Relaxed surfaces of WC (P-6m2)

Miller indices refer to the conventional cell with roughly a = 2.9 Å, c = 2.8 Å. A slab's termination, or an adsorbate's site, needn't be the most stable one. Unless it was free, the lattice is the bulk crystal's, which may come from another functional.

A (10-10) slab (4 C and 4 W atoms), relaxed in r2SCAN with the first 4 atoms held:
8
Lattice="2.8358 0 0 0 2.9124 0 0 0 23.1475" pbc="T T F"
W 0 0 6.181
C 1.418 1.456 6.952
W 0 1.456 8.642
C 1.418 0 9.483
W 0 0 11.166
C 1.418 1.456 11.989
W 0 1.456 13.706
C 1.418 0 14.311

A (10-10) slab with H added as an adsorbate (20 C, 1 H and 20 W atoms), relaxed in r2SCAN with the first 20 atoms held:
41
Lattice="-5.6716 2.9124 0 -2.8358 -5.8249 0 0 0 23.1475" pbc="T T F"
W -5.672 -2.912 6.181
W -2.836 -2.912 6.181
W -5.672 0 6.181
W -2.836 0 6.181
W 0 0 6.181
C -4.254 -4.369 6.952
C -7.089 -1.456 6.952
C -4.254 -1.456 6.952
C -1.418 -1.456 6.952
C -4.254 1.456 6.952
W -2.836 -4.369 8.642
W -5.672 -1.456 8.642
W -2.836 -1.456 8.642
W -5.672 1.456 8.642
W -2.836 1.456 8.642
C -7.089 -2.912 9.483
C -4.254 -2.912 9.483
C -1.418 -2.912 9.483
C -4.254 0 9.483
C -1.418 0 9.483
W -5.671 -2.913 11.162
W -2.836 -2.912 11.166
W -5.672 0.001 11.162
W -2.834 0.003 11.165
W -0.002 -0.002 11.166
C -4.252 -4.374 12.008
C -7.089 -1.455 11.985
C -4.252 -1.457 11.984
C -1.42 -1.451 12.008
C -4.253 1.456 11.982
W -5.683 -4.359 13.693
W -2.819 -4.356 13.691
W -5.67 -1.456 13.688
W -2.848 -1.468 13.692
W -5.656 1.447 13.692
C -7.111 -2.919 14.28
C -4.253 -2.904 14.304
C -7.085 -0.007 14.305
C -4.228 0.008 14.28
C -1.416 0.001 14.511
H -1.414 0.001 15.606

A (10-10) slab with H added as an adsorbate (20 C, 1 H and 20 W atoms), relaxed in r2SCAN with the first 20 atoms held:
41
Lattice="-5.6716 2.9124 0 -2.8358 -5.8249 0 0 0 23.1475" pbc="T T F"
C -7.089 -2.912 6.328
C -4.254 -2.912 6.328
C -1.418 -2.912 6.328
C -4.254 0 6.328
C -1.418 0 6.328
W -2.836 -4.369 6.935
W -5.672 -1.456 6.935
W -2.836 -1.456 6.935
W -5.672 1.456 6.935
W -2.836 1.456 6.935
C -4.254 -4.369 8.642
C -7.089 -1.456 8.642
C -4.254 -1.456 8.642
C -1.418 -1.456 8.642
C -4.254 1.456 8.642
W -5.672 -2.912 9.483
W -2.836 -2.912 9.483
W -5.672 0 9.483
W -2.836 0 9.483
W 0 0 9.483
C -7.09 -2.914 11.162
C -4.253 -2.91 11.162
C -1.418 -2.91 11.165
C -4.254 0 11.167
C -1.418 -0.002 11.165
W -5.671 -4.368 12.004
W -2.836 -4.369 11.992
W -5.672 -1.457 12.004
W -2.833 -1.458 12.016
W -5.675 1.458 12.016
C -4.256 -4.366 13.682
C -7.088 -1.458 13.682
C -4.249 -1.476 13.69
C -1.418 -1.456 13.734
C -4.258 1.476 13.69
W -5.672 -2.912 14.448
W -2.847 -5.779 14.459
W -2.825 -2.958 14.459
W -5.658 -0.021 14.488
W -2.85 0.021 14.488
H -4.254 0 15.765
